Relaxed structures: Fm-3m Rh(100) on Fd-3m Ti2C(100)

5 cells of Rh(100) on 1 of Ti2C(100), with [031] along [011]; the film is strained by +1.5% and +1.5% in the plane and −1.2% along its normal. The learned potential PET-MAD placed the film on the substrate, for up to three pairs of terminations. DFT then relaxed up to 6 Å on each side of the interface, with the rest of the substrate held and the rest of the film rigid, and the same atoms of each slab alone.

The interface (C12Rh35Ti24), relaxed in r2SCAN+rVV10:
71
Lattice="6.0895 0 0 0 6.0895 0 0 0 38.4" pbc="T T F"
C 1.515 0 7.27
C 4.572 6.088 7.272
Ti 3.043 1.426 7.423
Ti 3.044 4.661 7.42
Ti 6.089 1.419 7.501
Ti 0.002 4.67 7.494
Ti 4.506 0 9.482
C 3.044 1.513 9.481
Ti 1.597 3.045 9.491
Ti 4.488 3.047 9.491
C 3.044 4.576 9.48
Ti 1.582 6.088 9.483
Ti 0 1.595 11.64
Ti 3.044 1.598 11.569
C 1.52 3.044 11.594
C 4.57 3.044 11.592
Ti 0.001 4.496 11.639
Ti 3.045 4.496 11.571
C 0.001 1.523 13.742
Ti 1.451 3.043 13.693
Ti 4.644 3.046 13.695
C 0.002 4.574 13.729
Ti 1.452 0.007 13.782
Ti 4.639 0.009 13.782
Ti 0 1.447 15.836
Ti 6.086 4.635 15.811
C 4.557 0.008 15.882
Ti 3.055 4.638 15.933
C 1.534 6.084 15.877
Ti 3.04 1.444 16.044
Ti 4.495 0.013 18.03
C 3.067 4.503 17.959
Ti 1.496 5.94 18.005
Ti 1.619 2.956 18.068
Ti 4.679 3.118 18.067
C 3.063 1.492 18.194
Rh 3.12 4.55 19.975
Rh 1.913 0.953 20.096
Rh 4.338 2.034 20.078
Rh 0.622 3.339 20.133
Rh 5.621 5.73 20.134
Rh 0.071 1.488 21.946
Rh 3.73 0.228 21.966
Rh 2.511 2.745 21.972
Rh 4.902 3.922 21.965
Rh 1.337 5.156 21.964
Rh 1.908 0.891 23.814
Rh 4.335 2.094 23.814
Rh 0.68 3.318 23.808
Rh 3.118 4.533 23.837
Rh 5.559 5.754 23.808
Rh 3.73 0.274 25.684
Rh 0.076 1.492 25.684
Rh 2.512 2.71 25.684
Rh 4.948 3.928 25.684
Rh 1.294 5.146 25.684
Rh 1.903 0.884 27.555
Rh 4.339 2.102 27.555
Rh 0.685 3.32 27.555
Rh 3.121 4.538 27.555
Rh 5.557 5.756 27.555
Rh 3.73 0.274 29.426
Rh 0.076 1.492 29.426
Rh 2.512 2.709 29.426
Rh 4.948 3.927 29.426
Rh 1.294 5.145 29.426
Rh 1.907 0.883 31.195
Rh 4.343 2.101 31.195
Rh 0.689 3.319 31.195
Rh 3.125 4.537 31.195
Rh 5.56 5.755 31.195

The strained slab of Fm-3m Rh(100) alone (Rh35), relaxed in r2SCAN+rVV10:
35
Lattice="6.0895 0 0 0 6.0895 0 0 0 25.6" pbc="T T F"
Rh 1.909 0.888 7.274
Rh 4.345 2.106 7.274
Rh 0.691 3.324 7.274
Rh 3.127 4.542 7.274
Rh 5.562 5.76 7.274
Rh 3.736 0.279 9.055
Rh 0.082 1.497 9.055
Rh 2.518 2.715 9.055
Rh 4.953 3.933 9.055
Rh 1.3 5.151 9.055
Rh 1.909 0.888 10.924
Rh 4.344 2.106 10.924
Rh 0.691 3.324 10.924
Rh 3.126 4.542 10.924
Rh 5.562 5.76 10.924
Rh 3.735 0.279 12.799
Rh 0.082 1.497 12.799
Rh 2.517 2.715 12.799
Rh 4.953 3.933 12.799
Rh 1.299 5.151 12.799
Rh 1.908 0.889 14.67
Rh 4.344 2.107 14.67
Rh 0.69 3.325 14.67
Rh 3.126 4.543 14.67
Rh 5.562 5.761 14.67
Rh 3.735 0.279 16.541
Rh 0.081 1.496 16.541
Rh 2.517 2.714 16.541
Rh 4.953 3.932 16.541
Rh 1.299 5.15 16.541
Rh 1.912 0.888 18.31
Rh 4.348 2.106 18.31
Rh 0.694 3.324 18.31
Rh 3.13 4.542 18.31
Rh 5.566 5.759 18.31
